Relaxed structures: FrGaP

The amount of Si in FrGaP was varied, by putting it in place of one P atom in cells of 30, 18 and 12 atoms. In each cell the atoms and the lattice relaxed.

FrGaP (Immm), relaxed in HSE06:
{"group": "Immm", "cell": {"a": 3.863, "b": 9.776, "c": 11.081}, "sites": [["Fr", "4i", 0, 0, 0.192], ["Ga", "4g", 0, 0.3714, 0], ["P", "4h", 0, 0.2589, 0.5]]}

FrGaP (Immm), relaxed in HSE12:
{"group": "Immm", "cell": {"a": 3.854, "b": 9.759, "c": 11.061}, "sites": [["Fr", "4i", 0, 0, 0.1918], ["Ga", "4g", 0, 0.3714, 0], ["P", "4h", 0, 0.2586, 0.5]]}

Si substituting for P in FrGaP (Immm), 10% Si, relaxed in r2SCAN:
{"group": "Imm2", "cell": {"a": 11.035, "b": 19.529, "c": 9.68}, "sites": [["Fr", "4c", 0.1941, 0.5, 0.9978], ["Fr", "8e", 0.1963, 0.301, 0.0009], ["Fr", "8e", 0.1973, 0.1014, 0.001], ["Ga", "2b", 0, 0.5, 0.3706], ["Ga", "2b", 0, 0.5, 0.6263], ["Ga", "4d", 0, 0.1007, 0.3724], ["Ga", "4d", 0, 0.1043, 0.6332], ["Ga", "4d", 0, 0.3017, 0.3712], ["Ga", "4d", 0, 0.3033, 0.6266], ["P", "2a", 0, 0, 0.2475], ["P", "4d", 0, 0.2008, 0.2453], ["P", "4d", 0, 0.2046, 0.7548], ["P", "4d", 0, 0.4005, 0.2404], ["P", "4d", 0, 0.4015, 0.757], ["Si", "2a", 0, 0, 0.7506]]}

Si substituting for P in FrGaP (Immm), 10% Si, relaxed in PBEsol:
{"group": "Imm2", "cell": {"a": 10.756, "b": 19.413, "c": 9.469}, "sites": [["Fr", "4c", 0.1965, 0.5, 0.9992], ["Fr", "8e", 0.1975, 0.3006, 0.0006], ["Fr", "8e", 0.1977, 0.1013, 0.0004], ["Ga", "2b", 0, 0.5, 0.3691], ["Ga", "2b", 0, 0.5, 0.6294], ["Ga", "4d", 0, 0.1005, 0.3699], ["Ga", "4d", 0, 0.1039, 0.6343], ["Ga", "4d", 0, 0.3015, 0.3692], ["Ga", "4d", 0, 0.3032, 0.6289], ["P", "2a", 0, 0, 0.2402], ["P", "4d", 0, 0.2008, 0.2394], ["P", "4d", 0, 0.2043, 0.76], ["P", "4d", 0, 0.4006, 0.2354], ["P", "4d", 0, 0.4013, 0.7633], ["Si", "2a", 0, 0, 0.7579]]}

Si substituting for P in FrGaP (Immm), 10% Si, relaxed in HSE06:
{"group": "Imm2", "cell": {"a": 11.096, "b": 19.524, "c": 9.72}, "sites": [["Fr", "4c", 0.1929, 0.5, 0.9982], ["Fr", "8e", 0.1949, 0.3012, 0.0008], ["Fr", "8e", 0.1956, 0.1015, 0.0009], ["Ga", "2b", 0, 0.5, 0.3695], ["Ga", "2b", 0, 0.5, 0.6272], ["Ga", "4d", 0, 0.101, 0.371], ["Ga", "4d", 0, 0.1038, 0.6346], ["Ga", "4d", 0, 0.3016, 0.37], ["Ga", "4d", 0, 0.3032, 0.6274], ["P", "2a", 0, 0, 0.2453], ["P", "4d", 0, 0.201, 0.2423], ["P", "4d", 0, 0.2047, 0.7568], ["P", "4d", 0, 0.4005, 0.2388], ["P", "4d", 0, 0.4015, 0.7584], ["Si", "2a", 0, 0, 0.7563]]}

Si substituting for P in FrGaP (Immm), 10% Si, relaxed in HSE12:
{"group": "Imm2", "cell": {"a": 11.081, "b": 19.48, "c": 9.706}, "sites": [["Fr", "4c", 0.1927, 0.5, 0.9982], ["Fr", "8e", 0.1947, 0.3012, 0.0008], ["Fr", "8e", 0.1953, 0.1016, 0.0009], ["Ga", "2b", 0, 0.5, 0.3694], ["Ga", "2b", 0, 0.5, 0.6272], ["Ga", "4d", 0, 0.101, 0.371], ["Ga", "4d", 0, 0.1039, 0.6347], ["Ga", "4d", 0, 0.3016, 0.37], ["Ga", "4d", 0, 0.3032, 0.6274], ["P", "2a", 0, 0, 0.2452], ["P", "4d", 0, 0.2009, 0.2423], ["P", "4d", 0, 0.2049, 0.757], ["P", "4d", 0, 0.4005, 0.2388], ["P", "4d", 0, 0.4015, 0.7583], ["Si", "2a", 0, 0, 0.7558]]}

Si substituting for P in FrGaP (Immm), 16.7% Si, relaxed in r2SCAN:
18
Lattice="5.8945 -4.8177 -5.5382 5.8945 -4.8177 5.5382 -5.8945 -4.8177 5.5382" pbc="T T T"
P 1.966 -7.294 0
P 5.894 -7.294 0
Ga 0.007 -6.059 0
Ga 3.93 -6.069 0
Ga 3.93 -3.606 0
Ga 0.061 -3.541 0
P 2.015 -2.36 0
Fr 3.93 -9.658 2.158
Fr 0.022 -9.617 2.193
Fr 7.838 -9.617 2.193
Fr 1.943 -4.799 3.345
Fr -1.965 -4.841 3.38
P 3.93 -12.086 5.538
Ga 1.958 -10.876 5.538
Ga 1.904 -8.359 5.538
P -0.051 -7.178 5.538
Si 3.93 -7.208 5.538
Fr 0.022 -9.617 8.883

Si substituting for P in FrGaP (Immm), 16.7% Si, relaxed in PBEsol:
18
Lattice="5.8631 -4.7172 -5.3954 5.8631 -4.7172 5.3954 -5.8631 -4.7172 5.3954" pbc="T T T"
P 1.954 -7.197 0
P 5.863 -7.197 0
Ga 0.005 -5.952 0
Ga 3.909 -5.962 0
Ga 3.909 -3.51 0
Ga 0.062 -3.45 0
P 2.004 -2.254 0
Fr 0.025 -9.421 2.148
Fr 3.909 -9.447 2.121
Fr 7.793 -9.421 2.148
Fr 1.93 -4.704 3.248
Fr -1.954 -4.73 3.274
P 3.909 -11.89 5.395
Ga 1.949 -10.669 5.395
Ga 1.892 -8.167 5.395
P -0.05 -6.971 5.395
Si 3.909 -7.001 5.395
Fr 0.025 -9.421 8.643

Si substituting for P in FrGaP (Immm), 16.7% Si, relaxed in HSE06:
18
Lattice="5.893 -4.8309 -5.5867 5.893 -4.8309 5.5867 -5.893 -4.8309 5.5867" pbc="T T T"
P 1.966 -7.345 0
P 5.892 -7.345 0
Ga 0.009 -6.09 0
Ga 3.929 -6.104 0
Ga 3.929 -3.604 0
Ga 0.051 -3.535 0
P 2.015 -2.346 0
Fr 3.929 -9.683 2.161
Fr 0.027 -9.645 2.184
Fr 7.831 -9.645 2.184
Fr -1.964 -4.852 3.426
Fr 1.938 -4.814 3.402
P 3.929 -12.149 5.587
Ga 1.955 -10.921 5.587
Ga 1.913 -8.366 5.587
P -0.051 -7.177 5.587
Si 3.929 -7.171 5.587
Fr 0.027 -9.645 8.989

Si substituting for P in FrGaP (Immm), 16.7% Si, relaxed in HSE12:
18
Lattice="5.8793 -4.8249 -5.5794 5.8793 -4.8249 5.5794 -5.8793 -4.8249 5.5794" pbc="T T T"
P 1.961 -7.334 0
P 5.878 -7.334 0
Ga 0.009 -6.084 0
Ga 3.92 -6.095 0
Ga 3.92 -3.598 0
Ga 0.053 -3.53 0
P 2.011 -2.342 0
Fr 3.92 -9.671 2.155
Fr 0.028 -9.633 2.179
Fr 7.811 -9.633 2.179
Fr -1.96 -4.846 3.425
Fr 1.932 -4.808 3.4
P 3.92 -12.133 5.579
Ga 1.951 -10.909 5.579
Ga 1.907 -8.355 5.579
P -0.052 -7.167 5.579
Si 3.92 -7.167 5.579
Fr 0.028 -9.633 8.98

Si substituting for P in FrGaP (Immm), 25% Si, relaxed in r2SCAN:
12
Lattice="1.9833 4.7877 5.5678 -1.9833 4.7877 -5.5678 -7.9248 0 -0.0031" pbc="T T T"
Fr -1.965 4.779 -3.38
Fr -5.961 4.814 -3.345
P -1.981 2.326 -0.001
P -5.944 2.357 -0.002
Ga -3.95 3.544 -0.003
Ga -0.013 3.544 0.001
Ga -7.896 6.045 -0.003
Ga -3.991 6.045 -0.002
P -5.944 7.203 -0.002
Si -1.981 7.203 -0.001
Fr -5.926 4.814 3.34
Fr -1.997 4.779 3.379

Si substituting for P in FrGaP (Immm), 25% Si, relaxed in PBEsol:
12
Lattice="1.9723 4.6788 5.4342 -1.9723 4.6788 -5.4342 -7.882 0 -0.0026" pbc="T T T"
Fr -1.952 4.676 -3.278
Fr -5.935 4.702 -3.25
P -5.912 2.242 -0.002
P -1.971 2.206 -0.001
Ga -3.928 3.438 -0.003
Ga -0.013 3.438 0.002
Ga -7.856 5.928 -0.001
Ga -3.967 5.928 -0.003
P -5.912 7.097 -0.002
Si -1.971 7.111 -0.001
Fr -5.888 4.702 3.246
Fr -1.989 4.676 3.277

Si substituting for P in FrGaP (Immm), 25% Si, relaxed in HSE06:
12
Lattice="1.9833 4.8121 5.5918 -1.9833 4.8121 -5.5918 -7.9228 0 -0.0037" pbc="T T T"
Fr -5.96 4.837 -3.371
Fr -1.964 4.803 -3.407
P -5.942 2.331 -0.003
P -1.981 2.312 -0.001
Ga -3.954 3.544 -0.002
Ga -0.007 3.544 0
Ga -7.903 6.091 -0.004
Ga -3.981 6.091 -0.002
P -5.942 7.259 -0.003
Si -1.981 7.292 -0.001
Fr -5.924 4.837 3.366
Fr -1.997 4.803 3.405

Si substituting for P in FrGaP (Immm), 25% Si, relaxed in HSE12:
12
Lattice="1.9789 4.8025 5.5989 -1.9789 4.8025 -5.5989 -7.9037 0 -0.0044" pbc="T T T"
Fr -5.947 4.826 -3.39
Fr -1.958 4.793 -3.426
P -5.928 2.327 -0.003
P -1.976 2.303 -0.001
Ga -3.943 3.536 -0.003
Ga -0.009 3.536 0.001
Ga -7.883 6.081 -0.004
Ga -3.973 6.081 -0.002
P -5.928 7.249 -0.003
Si -1.976 7.278 -0.001
Fr -5.909 4.826 3.383
Fr -1.994 4.793 3.423
